Relaxed structures: P-4m2 AlInAs2(100) [zincblende (110)] on P63mc InN(11-20)

3 cells of AlInAs2(100) on 2 of InN(11-20), with [001] along [0001]; the film is strained by −1.2% and −3.0% in the plane and +1.8% along its normal. The learned potential PET-MAD placed the film on the substrate, for up to three pairs of terminations. DFT then relaxed up to 6 Å on each side of the interface, with the rest of the substrate held and the rest of the film rigid, and the same atoms of each slab alone.

The interface (18 Al, 36 As, 70 In and 52 N atoms), relaxed in r2SCAN+rVV10:
176
Lattice="5.723 0 0 0 12.2644 0 0 0 60.48" pbc="T T F"
N 0.712 1.997 6.962
N 3.573 4.13 6.965
N 0.712 8.13 6.962
N 3.573 10.263 6.965
In 2.737 2.245 7.212
In 5.599 3.882 7.215
In 2.737 8.377 7.212
In 5.599 10.014 7.215
In 0.01 0.993 8.715
In 2.872 5.137 8.717
In 0.01 7.125 8.715
In 2.872 11.269 8.717
N 3.57 1.031 8.76
N 0.709 5.1 8.76
N 3.57 7.163 8.76
N 0.709 11.232 8.76
N 0.695 2.032 10.516
N 3.556 4.099 10.517
N 0.695 8.164 10.516
N 3.556 10.231 10.517
In 2.865 2.053 10.554
In 0.003 4.077 10.555
In 2.865 8.185 10.554
In 0.003 10.209 10.555
In 0.011 1.022 12.296
N 3.566 1.022 12.296
N 0.705 5.11 12.296
In 2.872 5.11 12.296
In 0.011 7.154 12.296
N 3.566 7.154 12.296
N 0.705 11.242 12.296
In 2.872 11.242 12.296
N 0.705 2.044 14.066
In 2.872 2.044 14.066
In 0.011 4.088 14.066
N 3.566 4.088 14.066
N 0.705 8.176 14.066
In 2.872 8.176 14.066
In 0.011 10.22 14.066
N 3.566 10.22 14.066
In 0.011 1.022 15.836
N 3.566 1.022 15.836
N 0.705 5.11 15.836
In 2.872 5.11 15.836
In 0.011 7.154 15.836
N 3.566 7.154 15.836
N 0.705 11.242 15.836
In 2.872 11.242 15.836
N 0.705 2.044 17.606
In 2.872 2.044 17.606
In 0.011 4.088 17.606
N 3.566 4.088 17.606
N 0.705 8.176 17.606
In 2.872 8.176 17.606
In 0.011 10.22 17.606
N 3.566 10.22 17.606
In 0.011 1.022 19.376
N 3.566 1.022 19.376
N 0.705 5.11 19.376
In 2.872 5.11 19.376
In 0.011 7.154 19.376
N 3.566 7.154 19.376
N 0.705 11.242 19.376
In 2.872 11.242 19.376
N 0.705 2.044 21.147
In 2.872 2.044 21.147
In 0.011 4.088 21.147
N 3.566 4.088 21.147
N 0.705 8.176 21.147
In 2.872 8.176 21.147
In 0.011 10.22 21.147
N 3.566 10.22 21.147
In 0.011 1.022 22.917
N 3.566 1.022 22.917
N 0.705 5.11 22.917
In 2.872 5.11 22.917
In 0.011 7.154 22.917
N 3.566 7.154 22.917
N 0.705 11.242 22.917
In 2.872 11.242 22.917
In 2.854 2.094 24.596
N 0.72 8.216 24.634
N 0.7 2.055 24.69
N 3.542 4.117 24.744
In 5.713 4.094 24.689
In 2.874 8.19 24.677
In 0.015 10.241 24.715
N 3.568 10.243 24.726
N 3.62 1.008 26.294
In 0.007 7.126 26.328
N 3.564 7.131 26.369
In 0.046 1.028 26.466
N 0.674 5.077 26.472
In 2.829 5.17 26.531
In 2.884 11.236 26.514
N 0.725 11.271 26.491
In 2.929 2.146 27.85
N 5.684 8.256 28.11
N 0.736 2.159 28.208
In 5.687 4.225 28.326
N 3.526 4.09 28.409
In 3.572 8.122 28.401
In 5.717 10.453 28.352
N 3.611 10.798 28.463
Al 1.209 7.837 29.383
As 1.482 1.593 29.989
Al 2.813 11.471 29.965
Al 2.772 3.98 30.147
As 0.99 5.587 30.281
As 1.137 9.925 30.621
As 3.587 7.803 32.138
In 5.513 1.66 32.195
As 3.782 12.009 32.195
As 3.911 3.708 32.28
In 5.289 5.905 32.469
In 5.142 9.811 32.538
As 1.216 1.687 34.361
Al 2.564 3.709 34.369
As 1.257 5.766 34.418
Al 2.595 7.815 34.352
As 1.223 9.861 34.417
Al 2.539 11.918 34.363
In 5.412 1.685 36.49
As 3.824 3.732 36.491
In 5.412 5.773 36.49
As 3.824 7.82 36.491
In 5.412 9.861 36.49
As 3.824 11.908 36.491
As 1.219 1.681 38.596
Al 2.549 3.727 38.597
As 1.219 5.769 38.596
Al 2.549 7.815 38.597
As 1.219 9.858 38.596
Al 2.549 11.903 38.597
In 5.412 1.685 40.702
As 3.824 3.732 40.704
In 5.412 5.773 40.702
As 3.824 7.82 40.704
In 5.412 9.861 40.702
As 3.824 11.908 40.704
As 1.219 1.681 42.808
Al 2.549 3.727 42.81
As 1.219 5.769 42.808
Al 2.549 7.815 42.81
As 1.219 9.858 42.808
Al 2.549 11.903 42.81
In 5.412 1.685 44.915
As 3.824 3.732 44.916
In 5.412 5.773 44.915
As 3.824 7.82 44.916
In 5.412 9.861 44.915
As 3.824 11.908 44.916
As 1.219 1.681 47.021
Al 2.549 3.727 47.023
As 1.219 5.769 47.021
Al 2.549 7.815 47.023
As 1.219 9.858 47.021
Al 2.549 11.903 47.023
In 5.395 1.683 49.097
As 3.796 3.727 49.144
In 5.395 5.771 49.097
As 3.796 7.815 49.144
In 5.395 9.859 49.097
As 3.796 11.904 49.144
As 1.212 1.681 51.217
As 1.212 5.769 51.217
As 1.212 9.857 51.217
Al 2.549 3.726 51.302
Al 2.549 7.814 51.302
Al 2.549 11.902 51.302
In 4.968 1.683 52.874
In 4.968 5.771 52.874
In 4.968 9.859 52.874
As 3.579 3.725 53.535
As 3.579 7.814 53.535
As 3.579 11.902 53.535

The strained slab of P-4m2 AlInAs2(100) [zincblende (110)] alone (18 Al, 36 As and 18 In atoms), relaxed in r2SCAN+rVV10:
72
Lattice="5.723 0 0 0 12.2644 0 0 0 38.4" pbc="T T F"
As 1.072 1.672 7.36
As 1.074 5.761 7.36
As 1.073 9.849 7.36
Al 2.151 3.719 8.129
Al 2.15 7.808 8.129
Al 2.151 11.896 8.13
In 5.456 1.669 9.648
In 5.457 5.757 9.648
In 5.457 9.845 9.648
As 3.853 7.802 9.849
As 3.852 3.715 9.85
As 3.852 11.889 9.851
As 1.196 1.673 11.856
Al 2.537 3.717 11.925
As 1.196 5.762 11.857
Al 2.537 7.805 11.924
As 1.196 9.849 11.857
Al 2.537 11.893 11.925
In 5.421 1.668 13.995
As 3.832 3.715 13.996
In 5.421 5.756 13.995
As 3.832 7.803 13.996
In 5.421 9.845 13.995
As 3.832 11.891 13.996
As 1.228 1.664 16.101
Al 2.557 3.71 16.103
As 1.228 5.753 16.101
Al 2.557 7.798 16.103
As 1.228 9.841 16.101
Al 2.557 11.887 16.103
In 5.421 1.668 18.207
As 3.832 3.715 18.209
In 5.421 5.756 18.207
As 3.832 7.803 18.209
In 5.421 9.845 18.207
As 3.832 11.891 18.209
As 1.228 1.664 20.313
Al 2.557 3.71 20.315
As 1.228 5.753 20.313
Al 2.557 7.798 20.315
As 1.228 9.841 20.313
Al 2.557 11.887 20.315
In 5.421 1.668 22.42
As 3.832 3.715 22.422
In 5.421 5.756 22.42
As 3.832 7.803 22.422
In 5.421 9.845 22.42
As 3.832 11.891 22.422
As 1.228 1.664 24.526
Al 2.557 3.71 24.528
As 1.228 5.753 24.526
Al 2.557 7.798 24.528
As 1.228 9.841 24.526
Al 2.557 11.887 24.528
In 5.403 1.666 26.602
As 3.804 3.71 26.649
In 5.403 5.754 26.602
As 3.804 7.798 26.649
In 5.403 9.842 26.602
As 3.804 11.887 26.649
As 1.221 1.664 28.722
As 1.221 5.753 28.722
As 1.221 9.841 28.722
Al 2.557 3.709 28.807
Al 2.557 7.797 28.807
Al 2.557 11.885 28.807
In 4.977 1.666 30.379
In 4.977 5.754 30.379
In 4.977 9.842 30.379
As 3.587 3.708 31.04
As 3.587 7.797 31.04
As 3.587 11.885 31.04

The interface (18 Al, 36 As, 70 In and 52 N atoms), relaxed in r2SCAN+rVV10:
176
Lattice="5.723 0 0 0 12.2644 0 0 0 60.48" pbc="T T F"
N 0.712 1.997 6.826
N 3.573 4.13 6.829
N 0.712 8.13 6.826
N 3.573 10.263 6.829
In 2.737 2.245 7.075
In 5.599 3.882 7.078
In 2.737 8.377 7.075
In 5.599 10.014 7.078
In 0.01 0.993 8.578
N 3.57 1.031 8.623
N 0.709 5.1 8.624
In 2.872 5.137 8.58
In 0.01 7.125 8.578
N 3.57 7.163 8.623
N 0.709 11.232 8.624
In 2.872 11.269 8.58
N 0.695 2.032 10.379
In 2.865 2.053 10.417
In 0.003 4.077 10.418
N 3.556 4.099 10.38
N 0.695 8.164 10.379
In 2.865 8.185 10.417
In 0.003 10.209 10.418
N 3.556 10.231 10.38
In 0.011 1.022 12.159
N 3.566 1.022 12.159
N 0.705 5.11 12.159
In 2.872 5.11 12.159
In 0.011 7.154 12.159
N 3.566 7.154 12.159
N 0.705 11.242 12.159
In 2.872 11.242 12.159
N 0.705 2.044 13.929
In 2.872 2.044 13.929
In 0.011 4.088 13.929
N 3.566 4.088 13.929
N 0.705 8.176 13.929
In 2.872 8.176 13.929
In 0.011 10.22 13.929
N 3.566 10.22 13.929
In 0.011 1.022 15.699
N 3.566 1.022 15.699
N 0.705 5.11 15.699
In 2.872 5.11 15.699
In 0.011 7.154 15.699
N 3.566 7.154 15.699
N 0.705 11.242 15.699
In 2.872 11.242 15.699
N 0.705 2.044 17.47
In 2.872 2.044 17.47
In 0.011 4.088 17.47
N 3.566 4.088 17.47
N 0.705 8.176 17.47
In 2.872 8.176 17.47
In 0.011 10.22 17.47
N 3.566 10.22 17.47
In 0.011 1.022 19.24
N 3.566 1.022 19.24
N 0.705 5.11 19.24
In 2.872 5.11 19.24
In 0.011 7.154 19.24
N 3.566 7.154 19.24
N 0.705 11.242 19.24
In 2.872 11.242 19.24
N 0.705 2.044 21.01
In 2.872 2.044 21.01
In 0.011 4.088 21.01
N 3.566 4.088 21.01
N 0.705 8.176 21.01
In 2.872 8.176 21.01
In 0.011 10.22 21.01
N 3.566 10.22 21.01
In 0.011 1.022 22.78
N 3.566 1.022 22.78
N 0.705 5.11 22.78
In 2.872 5.11 22.78
In 0.011 7.154 22.78
N 3.566 7.154 22.78
N 0.705 11.242 22.78
In 2.872 11.242 22.78
In 2.865 2.047 24.533
In 0.002 4.093 24.546
N 3.569 4.072 24.504
In 2.864 8.203 24.513
In 0.006 10.207 24.544
N 0.702 2.039 24.552
N 0.702 8.174 24.573
N 3.559 10.245 24.598
In 2.857 5.149 26.233
In 0.015 1.027 26.321
N 3.577 0.98 26.292
N 0.703 5.113 26.283
N 3.611 7.199 26.26
N 0.689 11.232 26.339
In 0.052 7.141 26.381
In 2.85 11.249 26.372
N 3.592 4.133 27.897
In 2.945 2.119 27.97
In 2.961 8.167 28.002
N 0.717 1.941 28.098
N 0.754 8.268 28.13
In 0.003 10.263 28.095
In 5.683 4.14 28.169
N 3.541 10.292 28.305
In 2.162 4.671 29.67
As 2.444 10.774 29.888
In 0.849 0.952 30.001
As 3.218 6.896 30.309
In 1.044 8.286 30.354
As 2.917 2.37 30.603
As 5.673 4.625 32.103
Al 3.924 10.774 32.163
As 5.404 0.444 32.267
As 5.317 8.758 32.396
Al 4.292 2.653 32.517
Al 4.244 6.551 32.508
In 1.268 0.501 34.386
In 1.201 4.599 34.36
In 1.272 8.737 34.424
As 2.871 10.751 34.386
As 2.835 2.572 34.482
As 2.803 6.642 34.473
As 5.464 0.521 36.527
Al 4.135 2.567 36.528
As 5.464 4.609 36.527
Al 4.135 6.655 36.528
As 5.464 8.697 36.527
Al 4.135 10.743 36.528
In 1.271 0.525 38.633
As 2.86 2.572 38.635
In 1.271 4.613 38.633
As 2.86 6.66 38.635
In 1.271 8.701 38.633
As 2.86 10.748 38.635
As 5.464 0.521 40.739
Al 4.135 2.567 40.741
As 5.464 4.609 40.739
Al 4.135 6.655 40.741
As 5.464 8.697 40.739
Al 4.135 10.743 40.741
In 1.271 0.525 42.846
As 2.86 2.572 42.847
In 1.271 4.613 42.846
As 2.86 6.66 42.847
In 1.271 8.701 42.846
As 2.86 10.748 42.847
As 5.464 0.521 44.952
Al 4.135 2.567 44.954
As 5.464 4.609 44.952
Al 4.135 6.655 44.954
As 5.464 8.697 44.952
Al 4.135 10.743 44.954
In 1.271 0.525 47.059
As 2.86 2.572 47.06
In 1.271 4.613 47.059
As 2.86 6.66 47.06
In 1.271 8.701 47.059
As 2.86 10.748 47.06
Al 4.156 2.574 49.132
Al 4.156 6.662 49.132
Al 4.156 10.75 49.132
As 5.497 0.53 49.198
As 5.497 4.618 49.198
As 5.497 8.706 49.198
As 2.839 2.57 51.205
As 2.839 6.658 51.205
As 2.839 10.746 51.205
In 1.235 0.525 51.407
In 1.235 4.614 51.407
In 1.235 8.702 51.407
Al 4.542 2.576 52.926
Al 4.542 6.665 52.926
Al 4.542 10.753 52.926
As 5.619 0.529 53.695
As 5.619 4.618 53.695
As 5.619 8.706 53.695

The strained slab of P-4m2 AlInAs2(100) [zincblende (110)] alone (18 Al, 36 As and 18 In atoms), relaxed in r2SCAN+rVV10:
72
Lattice="5.723 0 0 0 12.2644 0 0 0 38.4" pbc="T T F"
As 3.094 2.583 7.352
As 3.094 6.671 7.351
As 3.094 10.759 7.352
In 1.697 0.539 7.998
In 1.697 4.627 7.998
In 1.697 8.715 7.998
Al 4.122 2.583 9.588
Al 4.122 6.671 9.588
Al 4.122 10.759 9.588
As 5.467 0.539 9.671
As 5.467 4.627 9.671
As 5.467 8.715 9.671
As 2.888 2.581 11.75
As 2.888 6.669 11.75
As 2.888 10.757 11.75
In 1.288 0.537 11.787
In 1.288 4.625 11.787
In 1.288 8.713 11.787
As 5.464 0.535 13.87
Al 4.135 2.58 13.871
As 5.464 4.623 13.87
Al 4.135 6.669 13.871
As 5.464 8.711 13.87
Al 4.135 10.757 13.871
In 1.271 0.538 15.976
As 2.86 2.585 15.978
In 1.271 4.627 15.976
As 2.86 6.673 15.978
In 1.271 8.715 15.976
As 2.86 10.761 15.978
As 5.464 0.535 18.082
Al 4.135 2.58 18.084
As 5.464 4.623 18.082
Al 4.135 6.669 18.084
As 5.464 8.711 18.082
Al 4.135 10.757 18.084
In 1.271 0.538 20.189
As 2.86 2.585 20.19
In 1.271 4.627 20.189
As 2.86 6.673 20.19
In 1.271 8.715 20.189
As 2.86 10.761 20.19
As 5.464 0.535 22.295
Al 4.135 2.58 22.297
As 5.464 4.623 22.295
Al 4.135 6.669 22.297
As 5.464 8.711 22.295
Al 4.135 10.757 22.297
In 1.271 0.538 24.402
As 2.86 2.585 24.403
In 1.271 4.627 24.402
As 2.86 6.673 24.403
In 1.271 8.715 24.402
As 2.86 10.761 24.403
As 5.496 0.543 26.541
Al 4.156 2.587 26.475
As 5.496 4.632 26.541
Al 4.156 6.676 26.475
As 5.496 8.72 26.541
Al 4.156 10.764 26.475
As 2.839 2.583 28.548
As 2.839 6.671 28.548
As 2.839 10.76 28.548
In 1.235 0.539 28.75
In 1.235 4.627 28.75
In 1.235 8.715 28.75
Al 4.542 2.59 30.269
Al 4.542 6.678 30.269
Al 4.542 10.766 30.269
As 5.619 0.543 31.038
As 5.619 4.631 31.038
As 5.619 8.719 31.038
